Relaxed structures: Sb4Se3

In Sb4Se3, one Se atom in 18 (site 3 of 3) was replaced by P or Cl. All runs used one cell of 42 atoms, in which the atoms and the lattice relaxed.

Sb4Se3 (C2/m), relaxed in r2SCAN+D3(BJ) (VASP):
{"group": "C2/m", "cell": {"a": 7.126, "b": 4.116, "c": 27.095, "beta": 95.02}, "sites": [["Sb", "4i", 0.0351, 0.5, 0.606], ["Sb", "4i", 0.0355, 0, 0.1061], ["Sb", "4i", 0.1824, 0.5, 0.0467], ["Sb", "4i", 0.2467, 0, 0.7407], ["Se", "4i", 0.0987, 0.5, 0.7972], ["Se", "4i", 0.1088, 0, 0.3256], ["Se", "4i", 0.1835, 0, 0.5509]]}

Sb4Se3 (C2/m), relaxed in rev-vdW-DF2 (VASP):
{"group": "C2/m", "cell": {"a": 7.203, "b": 4.162, "c": 26.532, "beta": 95.15}, "sites": [["Sb", "4i", 0.0346, 0.5, 0.6044], ["Sb", "4i", 0.0362, 0, 0.1086], ["Sb", "4i", 0.1826, 0.5, 0.047], ["Sb", "4i", 0.2474, 0, 0.7422], ["Se", "4i", 0.0997, 0.5, 0.8008], ["Se", "4i", 0.1088, 0, 0.3255], ["Se", "4i", 0.1824, 0, 0.5476]]}

P substituting for Se (site 3 of 3) in Sb4Se3 (C2/m), 1 in 18, relaxed in r2SCAN+D3(BJ) (VASP):
42
Lattice="0.0004 -7.0991 0.0007 -6.1486 3.5499 -0.0013 2.0452 -1.1808 -26.9161" pbc="T T T"
Sb -4.094 -0.002 -25.552
Sb -0.001 -7.088 -25.548
Sb -2.059 -3.553 -25.548
Sb -0.002 -4.716 -23.937
Sb -2.041 -1.188 -23.94
Sb -4.114 2.361 -23.938
Se -2.049 -5.915 -21.571
Se -4.1 -2.367 -21.572
P -0.001 -2.365 -21.512
Sb -1.937 -3.482 -20.083
Sb -0.003 -0.131 -20.083
Sb -4.217 0.068 -20.083
Se 0 -4.654 -18.193
Se -1.983 -1.221 -18.194
Se -4.167 2.328 -18.194
Sb -0.002 -2.365 -16.509
Sb -4.101 -2.365 -16.311
Sb -2.051 1.185 -16.311
Se -0.001 -7.017 -14.845
Se -2.121 -3.59 -14.846
Se -4.03 -0.039 -14.847
Se -0.003 -4.718 -12.134
Se -2.041 -1.188 -12.134
Se -4.114 2.361 -12.135
Sb -4.102 -2.364 -10.64
Sb -0.003 -2.365 -10.636
Sb -2.053 1.185 -10.64
Se -0.003 -7.089 -8.765
Se -2.06 -3.551 -8.766
Se -4.095 -0.002 -8.767
Sb -0.002 -4.731 -6.968
Sb -2.051 -1.182 -6.97
Sb -4.102 2.368 -6.969
Se -4.103 -2.364 -5.433
Se -0.004 -2.364 -5.43
Se -2.053 1.186 -5.433
Sb -2.049 -3.548 -2.774
Sb -4.098 0 -2.777
Sb -0.001 -0.001 -2.774
Sb 0 -4.732 -1.164
Sb -2.051 -1.182 -1.161
Sb -4.1 2.366 -1.165

P substituting for Se (site 3 of 3) in Sb4Se3 (C2/m), 1 in 18, relaxed in rev-vdW-DF2 (VASP):
42
Lattice="0.0009 -7.167 -0.0001 -6.2082 3.5843 0.0001 2.0698 -1.195 -26.4492" pbc="T T T"
Sb 0.006 -7.15 -25.152
Sb -2.081 -3.596 -25.152
Sb -4.13 -0.004 -25.159
Sb 0.002 -4.753 -23.507
Sb -2.052 -1.204 -23.523
Sb -4.16 2.376 -23.507
Se -4.135 -2.391 -21.245
P 0.003 -2.39 -21.211
Se -2.066 1.193 -21.245
Sb -1.952 -3.518 -19.741
Sb 0.002 -0.133 -19.741
Sb -4.254 0.067 -19.741
Se 0.003 -4.739 -17.852
Se -2.031 -1.216 -17.85
Se -4.172 2.368 -17.852
Sb 0.001 -2.389 -16.102
Sb -4.137 -2.389 -16.003
Sb -2.068 1.194 -16.003
Se 0.002 -7.13 -14.489
Se -2.1 -3.603 -14.489
Se -4.103 -0.02 -14.489
Se -0.002 -4.769 -12.009
Se -2.065 -1.196 -12.008
Se -4.148 2.387 -12.009
Sb -2.071 -5.97 -10.493
Sb -4.142 -2.388 -10.493
Sb -0.003 -2.387 -10.489
Se -0.002 -7.161 -8.607
Se -2.076 -3.583 -8.607
Se -4.137 0 -8.608
Sb 0 -4.777 -6.809
Sb -2.07 -1.194 -6.811
Sb -4.14 2.389 -6.808
Se -2.071 -5.969 -5.243
Se -4.142 -2.388 -5.242
Se -0.002 -2.388 -5.24
Sb -2.065 -3.581 -2.801
Sb -4.133 -0.003 -2.813
Sb 0 -0.004 -2.801
Sb 0.007 -4.777 -1.168
Sb -2.071 -1.193 -1.154
Sb -4.136 2.384 -1.168

Cl substituting for Se (site 3 of 3) in Sb4Se3 (C2/m), 1 in 18, relaxed in r2SCAN+D3(BJ) (VASP):
42
Lattice="-0.0139 -7.1875 0.0052 -6.2037 3.5817 -0.0105 2.0361 -1.1756 -26.7484" pbc="T T T"
Sb -2.106 -3.582 -25.552
Sb -4.166 0.007 -25.559
Sb -0.028 0.017 -25.552
Sb -4.174 -4.783 -23.966
Sb -0.036 -4.779 -23.961
Sb -2.103 -1.185 -23.965
Se -2.102 -5.977 -21.278
Se -4.17 -2.394 -21.284
Cl -0.027 -2.383 -21.32
Sb -2.215 -3.648 -19.754
Sb -0.039 -7.043 -19.749
Sb -4.049 -0.061 -19.748
Se -0.029 -4.864 -18.057
Se -4.097 -4.746 -18.062
Se -2.168 -1.147 -18.07
Sb -2.101 -5.976 -16.183
Sb -4.17 -2.396 -16.188
Sb -0.02 -2.387 -16.025
Se -2.081 -3.586 -14.706
Se -4.18 0.015 -14.71
Se -0.012 -0.003 -14.706
Se -0.021 -4.785 -12
Se -2.084 -1.196 -12.008
Se -4.147 2.394 -12.01
Sb -4.162 -2.394 -10.532
Sb -0.021 -2.386 -10.527
Sb -2.085 1.204 -10.532
Se -0.023 -7.18 -8.709
Se -2.088 -3.594 -8.715
Se -4.15 -0.003 -8.721
Sb -0.02 -4.785 -6.933
Sb -2.082 -1.196 -6.935
Sb -4.146 2.394 -6.943
Se -4.154 -2.398 -5.434
Se -0.014 -2.39 -5.428
Se -2.077 1.199 -5.434
Sb -0.015 -7.185 -2.885
Sb -2.08 -3.598 -2.89
Sb -4.144 -0.006 -2.895
Sb -0.012 -4.79 -1.294
Sb -2.075 -1.201 -1.305
Sb -4.138 2.389 -1.305

Cl substituting for Se (site 3 of 3) in Sb4Se3 (C2/m), 1 in 18, relaxed in rev-vdW-DF2 (VASP):
42
Lattice="-0.0159 -7.2665 0.0057 -6.2692 3.6195 -0.0114 2.0539 -1.1858 -26.17" pbc="T T T"
Sb -0.048 -7.245 -24.984
Sb -2.135 -3.62 -24.99
Sb -4.212 0.007 -24.996
Sb -4.223 -4.832 -23.38
Sb -0.043 -4.831 -23.375
Sb -2.131 -1.195 -23.379
Se -2.131 -6.043 -20.93
Se -4.217 -2.418 -20.935
Cl -0.027 -2.41 -20.899
Sb -0.042 -7.123 -19.362
Sb -2.238 -3.686 -19.367
Sb -4.097 -0.06 -19.364
Se -0.035 -4.893 -17.674
Se -4.166 -4.808 -17.679
Se -2.171 -1.172 -17.684
Sb -2.126 -6.044 -15.794
Sb -4.214 -2.422 -15.8
Sb -0.023 -2.412 -15.675
Se -2.106 -3.623 -14.304
Se -4.225 0.014 -14.309
Se -0.016 -0.003 -14.304
Se -0.024 -4.836 -11.834
Se -2.109 -1.208 -11.842
Se -4.193 2.421 -11.846
Sb -4.206 -2.423 -10.349
Sb -0.021 -2.413 -10.344
Sb -2.105 1.216 -10.349
Se -0.026 -7.257 -8.522
Se -2.114 -3.633 -8.528
Se -4.195 -0.003 -8.534
Sb -2.105 -1.21 -6.751
Sb -4.19 2.419 -6.759
Sb -0.021 -4.838 -6.748
Se -4.2 -2.425 -5.226
Se -0.016 -2.416 -5.22
Se -2.1 1.212 -5.226
Sb -0.021 -7.262 -2.872
Sb -2.106 -3.636 -2.877
Sb -4.19 -0.006 -2.882
Sb -0.016 -4.841 -1.256
Sb -2.101 -1.212 -1.267
Sb -4.185 2.416 -1.267
